Relaxed crystal structures

MnCl3 (C2/m), relaxed in r2SCAN+rVV10:
{"group": "C2/m", "cell": {"a": 6.364, "b": 10.03, "c": 6.334, "beta": 114.46}, "sites": [["Mn", "4g", 0, 0.171, 0], ["Cl", "4i", 0.2165, 0, 0.2384], ["Cl", "8j", 0.2435, 0.3239, 0.233]]}

MnBr3 (R3), relaxed in r2SCAN+rVV10:
{"group": "R3", "cell": {"a": 6.449, "c": 18.058}, "sites": [["Mn", "3a", 0, 0, 0.3333], ["Mn", "3a", 0, 0, 0.664], ["Br", "9b", 0.3484, 0.9843, 0.0801], ["Br", "9b", 0.6422, 0.9785, 0.9195]]}

MnBr3 (P-31m), relaxed in r2SCAN+rVV10:
{"group": "P-31m", "cell": {"a": 6.389, "c": 6.108}, "sites": [["Mn", "2c", "1/3", "2/3", 0], ["Br", "6k", 0.3497, 0, 0.2393]]}

MnBr3 (P-31m), relaxed in r2SCAN:
{"group": "P-31m", "cell": {"a": 6.686, "c": 6.359}, "sites": [["Mn", "1a", 0, 0, 0], ["Mn", "1b", 0, 0, 0.5], ["Br", "6k", 0.2985, 0, 0.2263]]}

Mn2Br3Cl3 (R3), relaxed in r2SCAN+rVV10:
{"group": "R3", "cell": {"a": 6.286, "c": 17.618}, "sites": [["Mn", "3a", 0, 0, 0.3333], ["Mn", "3a", 0, 0, 0.6591], ["Br", "9b", 0.3389, 0.9832, 0.0818], ["Cl", "9b", 0.6268, 0.9739, 0.9235]]}
